Relaxed structures: Ibam SiSe2(110) on P4/nmm Bi2OS2(001)

2 cells of SiSe2(110) on 4 of Bi2OS2(001), with [001] along [110]; the film is strained by −1.6% and −4.5% in the plane and +1.0% along its normal. The learned potential PET-MAD placed the film on the substrate, for up to three pairs of terminations. DFT then relaxed up to 6 Å on each side of the interface, with the rest of the substrate held and the rest of the film rigid, and the same atoms of each slab alone.

The interface (32 Bi, 16 O, 32 S, 32 Se and 16 Si atoms), relaxed in r2SCAN+rVV10:
128
Lattice="3.9508 3.9508 0 -7.9017 7.9017 0 0 0 60.48" pbc="T T F"
S 0.004 1.98 6.992
S -3.947 5.93 6.992
S 0.004 5.93 6.992
S -3.947 9.881 6.992
Bi -1.984 3.952 7.335
Bi 1.967 3.952 7.335
Bi -5.934 7.903 7.335
Bi -1.984 7.903 7.335
S -1.975 3.952 9.821
S 1.976 3.952 9.821
S -5.926 7.903 9.821
S -1.975 7.903 9.821
Bi 0 1.975 11.155
Bi -3.951 5.926 11.155
Bi 0 5.926 11.155
Bi -3.951 9.877 11.155
O 0 0 12.41
O -1.975 1.975 12.41
O 1.975 1.975 12.41
O -3.951 3.951 12.41
O 0 3.951 12.41
O -5.926 5.926 12.41
O -1.975 5.926 12.41
O -3.951 7.902 12.41
Bi -1.975 3.951 13.665
Bi 1.975 3.951 13.665
Bi -5.926 7.902 13.665
Bi -1.975 7.902 13.665
S 0 1.975 15.017
S -3.951 5.926 15.017
S 0 5.926 15.017
S -3.951 9.877 15.017
Bi 0 1.975 17.52
Bi -3.951 5.926 17.52
Bi 0 5.926 17.52
Bi -3.951 9.877 17.52
S -1.975 3.951 17.882
S 1.975 3.951 17.882
S -5.926 7.902 17.882
S -1.975 7.902 17.882
S 0 1.975 20.859
S -3.951 5.926 20.859
S 0 5.926 20.859
S -3.951 9.877 20.859
Bi -1.975 3.951 21.22
Bi 1.975 3.951 21.22
Bi -5.926 7.902 21.22
Bi -1.975 7.902 21.22
S -1.975 3.951 23.724
S 1.975 3.951 23.724
S -5.926 7.902 23.724
S -1.975 7.902 23.724
Bi 0 1.975 25.075
Bi -3.951 5.926 25.075
Bi 0 5.926 25.075
Bi -3.951 9.877 25.075
O 0 0 26.33
O -1.975 1.975 26.33
O 1.975 1.975 26.33
O -3.951 3.951 26.33
O 0 3.951 26.33
O -5.926 5.926 26.33
O -1.975 5.926 26.33
O -3.951 7.902 26.33
Bi -1.975 3.951 27.585
Bi 1.975 3.951 27.585
Bi -5.926 7.902 27.585
Bi -1.975 7.902 27.585
S -0.007 1.967 28.913
S -3.944 5.935 28.912
S -0.005 5.919 28.916
S -3.942 9.881 28.916
Bi -0.014 1.968 31.394
Bi -3.946 5.94 31.394
Bi -0.016 5.915 31.395
Bi -3.942 9.889 31.395
S -1.99 3.919 31.727
S 1.95 3.9 31.66
S -5.889 7.923 31.734
S -1.923 7.928 31.67
Se 3.814 4.077 34.663
Se -2.132 6.033 34.661
Se 0.347 3.559 35.908
Se -1.615 9.499 35.907
Si 0.605 1.356 36.409
Si 2.553 3.36 36.396
Si -3.363 5.29 36.407
Si -1.415 7.294 36.395
Se 0.799 7.026 36.824
Se -5.081 9.047 36.827
Se 3.298 4.587 38.156
Se -2.642 6.547 38.155
Se -0.021 3.941 39.708
Se -1.997 9.867 39.708
Se 0.503 7.354 41.003
Se -5.424 9.329 41.003
Si -1.243 3.191 41.466
Si 0.735 5.152 41.471
Si -5.191 7.127 41.471
Si -3.219 9.118 41.466
Se 2.94 4.941 41.935
Se -2.986 6.917 41.935
Se -0.482 4.398 43.229
Se -2.458 10.324 43.229
Se 0.213 7.657 44.857
Se -5.713 9.632 44.857
Se 2.713 5.144 46.152
Se -3.214 7.119 46.152
Si 0.967 0.982 46.614
Si -2.982 4.917 46.619
Si -1.009 6.908 46.614
Si -4.957 10.844 46.619
Se -0.776 4.707 47.084
Se -2.752 10.633 47.084
Se 1.728 2.188 48.377
Se -0.248 8.114 48.377
Se 2.345 5.528 49.98
Se -3.582 7.503 49.98
Se -1.081 5.003 51.346
Se -3.056 10.93 51.346
Si -0.841 2.784 51.737
Si 1.137 4.762 51.737
Si -4.79 6.737 51.737
Si -2.816 8.711 51.737
Se 1.376 2.547 52.144
Se -0.6 8.473 52.144
Se 1.906 5.965 53.493
Se -4.021 7.941 53.493

The strained slab of Ibam SiSe2(110) alone (32 Se and 16 Si atoms), relaxed in r2SCAN+rVV10:
48
Lattice="3.9508 3.9508 0 -7.9017 7.9017 0 0 0 32" pbc="T T F"
Se 3.733 4.117 6.555
Se -2.193 6.092 6.555
Se 0.313 3.587 7.888
Se -1.662 9.513 7.888
Si 0.548 1.372 8.312
Si 2.528 3.352 8.312
Si -3.398 5.327 8.311
Si -1.427 7.298 8.311
Se 0.793 7.058 8.71
Se -5.133 9.034 8.711
Se 3.29 4.561 10.073
Se -2.636 6.536 10.073
Se -0.032 3.943 11.666
Se -2.008 9.869 11.666
Se 0.492 7.356 12.961
Se -5.435 9.332 12.961
Si -1.254 3.194 13.423
Si 0.724 5.154 13.428
Si -5.202 7.13 13.428
Si -3.23 9.12 13.423
Se 2.929 4.944 13.893
Se -2.997 6.919 13.893
Se -0.493 4.4 15.186
Se -2.469 10.326 15.186
Se 0.202 7.659 16.815
Se -5.724 9.635 16.815
Se 2.702 5.146 18.109
Se -3.225 7.122 18.109
Si 0.956 0.984 18.572
Si 2.934 2.944 18.577
Si -2.993 4.92 18.577
Si -1.02 6.91 18.572
Se -0.787 4.709 19.041
Se -2.763 10.636 19.041
Se 1.717 2.19 20.335
Se -0.259 8.116 20.335
Se 2.334 5.53 21.937
Se -3.593 7.506 21.937
Se -1.092 5.006 23.303
Se -3.067 10.932 23.303
Si -0.852 2.787 23.695
Si 1.126 4.764 23.694
Si -4.801 6.739 23.694
Si -2.827 8.713 23.695
Se 1.365 2.549 24.101
Se -0.611 8.475 24.101
Se 1.895 5.968 25.451
Se -4.031 7.943 25.451
